Relaxed structures from a DFT study of an adlayer of NO on Si-terminated C49-TiSi2(021) (axes a < c < b)

They can include metastable forms and reference structures, such as a clean host or a free molecule. Learned potentials proposed many of the starting structures, and made any amorphous part.

A slab (N12O12Si60Ti30), relaxed in rev-vdW-DF2 with the first 50 atoms held:
114
Lattice="11.7086 0 0 -1.6479 11.592 0 0 0 25" pbc="T T F"
Si 1.822 2.099 6
Si 10.859 4.418 6
Si 8.188 6.736 6
Si 5.517 9.055 6
Si 2.845 11.373 6
Si 8.806 2.053 6.371
Si 6.135 4.371 6.371
Si 3.464 6.689 6.371
Si 0.793 9.008 6.371
Si 9.83 11.326 6.371
Ti 7.108 0.096 7.026
Ti 4.437 2.414 7.026
Ti 1.766 4.732 7.026
Ti -0.906 7.051 7.026
Ti 8.132 9.369 7.026
Ti 11.299 2.226 7.299
Ti 8.627 4.544 7.299
Ti 5.956 6.863 7.299
Ti 3.285 9.181 7.299
Ti 0.614 11.499 7.299
Si 9.6 0.269 7.954
Si 6.929 2.587 7.954
Si 4.258 4.906 7.954
Si 1.586 7.224 7.954
Si -1.085 9.543 7.954
Si 4.876 0.222 8.325
Si 2.205 2.541 8.325
Si -0.466 4.859 8.325
Si 8.571 7.177 8.325
Si 5.9 9.496 8.325
Si 0.732 0.844 9.162
Si 9.77 3.162 9.162
Si 7.098 5.481 9.162
Si 4.427 7.799 9.162
Si 1.756 10.117 9.162
Si 7.717 0.797 9.533
Si 5.045 3.115 9.533
Si 2.374 5.434 9.533
Si -0.297 7.752 9.533
Si 8.74 10.07 9.533
Ti 3.347 1.158 10.188
Ti 0.676 3.477 10.188
Ti 9.713 5.795 10.188
Ti 7.042 8.114 10.188
Ti 4.371 10.432 10.188
Ti 10.209 0.97 10.46
Ti 7.538 3.289 10.46
Ti 4.866 5.607 10.46
Ti 2.195 7.926 10.46
Ti -0.476 10.244 10.46
Si 5.863 1.356 11.114
Si 6.826 10.646 11.113
Si 3.182 3.637 11.153
Si 0.52 5.982 11.174
Si 9.567 8.351 11.247
Si 1.045 1.27 11.417
Si 10.129 3.655 11.444
Si 7.461 5.954 11.506
Si 4.849 8.153 11.455
Si 2.095 10.433 11.563
Si 8.662 1.999 12.236
Si 6.063 4.287 12.419
Si 3.425 6.494 12.363
Si 9.726 11.039 12.384
Si 1.266 4.076 12.647
Si 3.973 1.839 12.673
Si 4.766 11.153 12.68
Si 10.316 6.5 12.758
Si 0.495 8.88 12.793
Si 7.671 8.96 12.76
Ti 11.205 2.182 13.173
Ti 0.457 11.532 13.165
Ti 8.595 4.506 13.297
Ti 3.41 8.871 13.357
Ti 7.525 11.585 13.522
Ti 5.904 6.818 13.551
Ti 6.531 2.005 13.741
Ti 3.764 4.335 13.664
Ti 1.216 6.419 13.892
N 2.909 1.446 14.266
Si 10.97 4.509 14.258
Si 8.468 7.186 14.29
Si 5.899 9.966 14.268
N 0.251 9.946 14.409
N 4.993 8.588 14.606
N 10.427 1.102 14.728
Si 1.523 2.501 14.747
N 5.306 3.274 14.913
N 2.674 7.593 14.895
N 8.3 3.411 15.002
Ti 10.059 10.38 14.987
Si 4.437 1.022 15.099
N 2.511 5.183 15.128
N -0.098 6.126 15.133
N 9.3 8.688 15.102
Si 1.907 9.85 15.095
N 7.768 0.931 15.161
O 2.571 3.763 15.39
Si 6.233 4.694 15.421
Si 3.885 6.324 15.412
O 5.273 7.533 15.494
O 6.403 11.078 15.48
Si 9.131 1.953 15.606
O 10.719 5.332 15.794
O 8.659 7.698 15.917
O 2.384 11.236 15.934
O 4.883 2.342 16.049
O 2.137 8.454 16.028
Si -0.178 1.402 16.121
O 7.636 4.085 16.159
O -1.415 11.443 16.504
N 5.055 5.416 16.627
O 10.173 2.104 16.913
O 5.217 5.692 17.834

A slab (N12O12Si60Ti30), relaxed in rev-vdW-DF2 with the first 50 atoms held:
114
Lattice="11.7086 0 0 -1.6479 11.592 0 0 0 25" pbc="T T F"
Si 1.822 2.099 6
Si 10.859 4.418 6
Si 8.188 6.736 6
Si 5.517 9.055 6
Si 2.845 11.373 6
Si 8.806 2.053 6.371
Si 6.135 4.371 6.371
Si 3.464 6.689 6.371
Si 0.793 9.008 6.371
Si 9.83 11.326 6.371
Ti 7.108 0.096 7.026
Ti 4.437 2.414 7.026
Ti 1.766 4.732 7.026
Ti -0.906 7.051 7.026
Ti 8.132 9.369 7.026
Ti 11.299 2.226 7.299
Ti 8.627 4.544 7.299
Ti 5.956 6.863 7.299
Ti 3.285 9.181 7.299
Ti 0.614 11.499 7.299
Si 9.6 0.269 7.954
Si 6.929 2.587 7.954
Si 4.258 4.906 7.954
Si 1.586 7.224 7.954
Si -1.085 9.543 7.954
Si 4.876 0.222 8.325
Si 2.205 2.541 8.325
Si -0.466 4.859 8.325
Si 8.571 7.177 8.325
Si 5.9 9.496 8.325
Si 0.732 0.844 9.162
Si 9.77 3.162 9.162
Si 7.098 5.481 9.162
Si 4.427 7.799 9.162
Si 1.756 10.117 9.162
Si 7.717 0.797 9.533
Si 5.045 3.115 9.533
Si 2.374 5.434 9.533
Si -0.297 7.752 9.533
Si 8.74 10.07 9.533
Ti 3.347 1.158 10.188
Ti 0.676 3.477 10.188
Ti 9.713 5.795 10.188
Ti 7.042 8.114 10.188
Ti 4.371 10.432 10.188
Ti 10.209 0.97 10.46
Ti 7.538 3.289 10.46
Ti 4.866 5.607 10.46
Ti 2.195 7.926 10.46
Ti -0.476 10.244 10.46
Si 3.176 3.651 11.12
Si 6.862 10.629 11.102
Si 5.832 1.383 11.159
Si 0.525 5.949 11.179
Si 9.596 8.327 11.281
Si 1.095 1.27 11.416
Si 10.158 3.629 11.462
Si 7.468 5.949 11.502
Si 4.811 8.196 11.487
Si 2.036 10.438 11.538
Si 8.66 2.005 12.261
Si 6.091 4.295 12.425
Si 3.412 6.53 12.39
Si 9.754 11.094 12.356
Si 1.271 4.062 12.633
Si 4.907 11.144 12.647
Si 3.931 1.824 12.663
Si 0.376 8.843 12.685
Si 10.301 6.429 12.762
Si 7.68 8.922 12.783
Ti 11.296 2.115 13.21
Ti 0.486 11.561 13.231
Ti 8.596 4.434 13.294
Ti 3.292 8.996 13.447
Ti 9.172 0.001 13.527
Ti 5.886 6.864 13.55
Ti 3.77 4.287 13.656
Ti 1.175 6.395 13.848
Ti 6.478 1.979 14.017
Si 4.552 0.117 14.307
Si 11.017 4.411 14.284
Si 8.415 7.062 14.323
N 0.074 9.756 14.26
Si 5.976 9.859 14.258
N 10.454 1.111 14.749
N 4.888 8.636 14.657
N 5.367 3.523 14.849
N 2.578 7.532 14.915
Ti 9.911 10.268 14.922
Si 1.797 1.988 15.035
N 8.263 3.33 15.043
N -0.093 6.062 15.12
N 9.223 8.537 15.087
N 2.997 0.557 15.229
N 7.846 0.818 15.198
N 2.537 4.982 15.15
O 2.74 3.494 15.342
Si 1.506 9.733 15.294
Si 6.358 4.866 15.427
Si 3.846 6.268 15.404
O 5.175 7.538 15.487
O 6.537 10.973 15.454
Si 9.146 1.903 15.65
O 5.364 2.349 15.588
O 10.733 5.281 15.798
O 8.559 7.599 15.954
O 1.923 8.305 16.077
Si 11.49 1.227 16.21
O 7.695 4.13 16.174
O 1.257 11.074 16.307
O 10.077 11.211 16.507
N 5.099 5.447 16.631
O 10.153 1.978 16.988
O 5.188 5.68 17.849

A slab (N12O12Si60Ti30), relaxed in rev-vdW-DF2 with the first 50 atoms held:
114
Lattice="11.7086 0 0 -1.6479 11.592 0 0 0 25" pbc="T T F"
Si 1.822 2.099 6
Si 10.859 4.418 6
Si 8.188 6.736 6
Si 5.517 9.055 6
Si 2.845 11.373 6
Si 8.806 2.053 6.371
Si 6.135 4.371 6.371
Si 3.464 6.689 6.371
Si 0.793 9.008 6.371
Si 9.83 11.326 6.371
Ti 7.108 0.096 7.026
Ti 4.437 2.414 7.026
Ti 1.766 4.732 7.026
Ti -0.906 7.051 7.026
Ti 8.132 9.369 7.026
Ti 11.299 2.226 7.299
Ti 8.627 4.544 7.299
Ti 5.956 6.863 7.299
Ti 3.285 9.181 7.299
Ti 0.614 11.499 7.299
Si 9.6 0.269 7.954
Si 6.929 2.587 7.954
Si 4.258 4.906 7.954
Si 1.586 7.224 7.954
Si -1.085 9.543 7.954
Si 4.876 0.222 8.325
Si 2.205 2.541 8.325
Si -0.466 4.859 8.325
Si 8.571 7.177 8.325
Si 5.9 9.496 8.325
Si 0.732 0.844 9.162
Si 9.77 3.162 9.162
Si 7.098 5.481 9.162
Si 4.427 7.799 9.162
Si 1.756 10.117 9.162
Si 7.717 0.797 9.533
Si 5.045 3.115 9.533
Si 2.374 5.434 9.533
Si -0.297 7.752 9.533
Si 8.74 10.07 9.533
Ti 3.347 1.158 10.188
Ti 0.676 3.477 10.188
Ti 9.713 5.795 10.188
Ti 7.042 8.114 10.188
Ti 4.371 10.432 10.188
Ti 10.209 0.97 10.46
Ti 7.538 3.289 10.46
Ti 4.866 5.607 10.46
Ti 2.195 7.926 10.46
Ti -0.476 10.244 10.46
Si 5.815 1.406 11.146
Si 9.527 8.3 11.139
Si 6.918 10.628 11.102
Si 3.158 3.675 11.173
Si 0.512 5.944 11.165
Si 10.135 3.643 11.42
Si 1.148 1.284 11.481
Si 7.456 5.901 11.458
Si 4.774 8.188 11.526
Si 2.125 10.494 11.495
Si 8.681 1.987 12.247
Si 3.387 6.477 12.422
Si 0.675 8.782 12.353
Si 9.779 11.194 12.383
Si 6.045 4.274 12.452
Si 5.057 11.248 12.606
Si 3.831 1.806 12.72
Si 10.233 6.449 12.701
Si 1.238 4.058 12.756
Si 7.572 8.87 12.853
Ti 11.165 2.18 13.113
Ti 8.567 4.412 13.271
Ti 0.568 11.346 13.286
Ti 5.935 6.719 13.393
Ti 3.17 9.029 13.475
Ti 9.231 0.038 13.619
Ti 1.053 6.577 13.738
Ti 10.159 8.917 13.736
Ti 6.586 2.023 13.949
Ti 3.595 4.268 13.862
Si 4.734 0.009 14.072
Si 10.966 4.508 14.189
Si 8.307 6.866 14.263
Si 5.937 9.909 14.297
N 5.334 3.462 14.828
N -0.168 10.044 14.799
N 10.527 1.352 14.89
N 2.525 7.52 14.905
N 4.625 9.029 14.88
Si 2.467 1.898 15.007
N 8.243 3.318 14.967
Si 0.398 0.712 15.095
N 7.975 0.862 15.103
N 3.412 0.365 15.221
N 0.132 5.916 15.155
Si 3.982 6.478 15.19
N 9.397 8.165 15.204
Si 6.261 4.88 15.314
O 5.181 7.719 15.28
Si 1.479 9.646 15.373
O 6.606 11.033 15.427
O 5.461 2.28 15.536
N 2.722 4.532 15.519
O -0.639 5.032 15.849
O -1.06 10.787 15.779
Si 9.149 1.98 15.896
O 8.69 7.233 15.913
O 7.673 4.259 15.989
O 1.863 8.185 16.109
O 1.72 11.025 16.343
N 5.066 5.612 16.549
O 2.219 4.621 16.596
O 9.456 2.173 17.384
O 5.194 5.888 17.738

A slab (N12O12Si60Ti30), relaxed in rev-vdW-DF2 with the first 50 atoms held:
114
Lattice="11.7086 0 0 -1.6479 11.592 0 0 0 25" pbc="T T F"
Si 1.822 2.099 6
Si 10.859 4.418 6
Si 8.188 6.736 6
Si 5.517 9.055 6
Si 2.845 11.373 6
Si 8.806 2.053 6.371
Si 6.135 4.371 6.371
Si 3.464 6.689 6.371
Si 0.793 9.008 6.371
Si 9.83 11.326 6.371
Ti 7.108 0.096 7.026
Ti 4.437 2.414 7.026
Ti 1.766 4.732 7.026
Ti -0.906 7.051 7.026
Ti 8.132 9.369 7.026
Ti 11.299 2.226 7.299
Ti 8.627 4.544 7.299
Ti 5.956 6.863 7.299
Ti 3.285 9.181 7.299
Ti 0.614 11.499 7.299
Si 9.6 0.269 7.954
Si 6.929 2.587 7.954
Si 4.258 4.906 7.954
Si 1.586 7.224 7.954
Si -1.085 9.543 7.954
Si 4.876 0.222 8.325
Si 2.205 2.541 8.325
Si -0.466 4.859 8.325
Si 8.571 7.177 8.325
Si 5.9 9.496 8.325
Si 0.732 0.844 9.162
Si 9.77 3.162 9.162
Si 7.098 5.481 9.162
Si 4.427 7.799 9.162
Si 1.756 10.117 9.162
Si 7.717 0.797 9.533
Si 5.045 3.115 9.533
Si 2.374 5.434 9.533
Si -0.297 7.752 9.533
Si 8.74 10.07 9.533
Ti 3.347 1.158 10.188
Ti 0.676 3.477 10.188
Ti 9.713 5.795 10.188
Ti 7.042 8.114 10.188
Ti 4.371 10.432 10.188
Ti 10.209 0.97 10.46
Ti 7.538 3.289 10.46
Ti 4.866 5.607 10.46
Ti 2.195 7.926 10.46
Ti -0.476 10.244 10.46
Si 5.799 1.403 11.126
Si 0.527 5.962 11.126
Si 6.927 10.607 11.103
Si 3.158 3.669 11.164
Si 9.518 8.302 11.177
Si 10.13 3.648 11.441
Si 1.125 1.3 11.499
Si 7.47 5.904 11.47
Si 4.801 8.2 11.546
Si 2.129 10.487 11.486
Si 8.653 1.991 12.316
Si 6.024 4.31 12.419
Si 3.385 6.49 12.435
Si 0.681 8.777 12.35
Si 9.796 11.196 12.419
Si 5.029 11.238 12.546
Si 3.81 1.806 12.712
Si 1.208 4.077 12.729
Si 10.298 6.423 12.714
Si 7.52 8.88 12.927
Ti 11.131 2.214 13.191
Ti 8.558 4.472 13.325
Ti 0.585 11.322 13.269
Ti 5.928 6.717 13.388
Ti 3.17 9.03 13.458
Ti 7.582 11.52 13.585
Ti 1.101 6.592 13.681
Ti 6.303 2.128 13.777
Ti 10.191 8.907 13.763
Ti 3.566 4.256 13.885
Si 3.074 11.569 14.037
Si -0.635 4.606 14.17
Si 8.31 6.872 14.276
Si 5.827 10.098 14.411
N 7.948 1.097 14.711
N -0.056 9.944 14.805
N 10.675 1.088 14.889
N 5.253 3.476 14.896
N 2.485 7.578 14.94
Si 2.495 1.89 14.987
N 4.588 9.132 15.007
Si 0.581 0.513 15.061
Si 9.056 2.434 15.073
N 3.452 0.366 15.215
N 8.14 3.885 15.19
Si 3.954 6.599 15.154
N 9.443 8.116 15.216
N 0.198 5.9 15.322
O 5.201 7.788 15.255
Si 6.047 4.977 15.393
Si 1.597 9.642 15.41
O 6.402 11.397 15.445
N 2.594 4.582 15.521
O 5.472 2.268 15.553
O 8.719 7.195 15.931
O -0.943 10.646 15.856
O 10.161 1.893 16.172
O 1.921 8.218 16.216
O 7.395 4.429 16.274
O 1.776 11.049 16.349
N 4.744 5.672 16.544
O 0.171 5.875 16.538
O 2.204 4.583 16.642
O 4.51 5.535 17.748
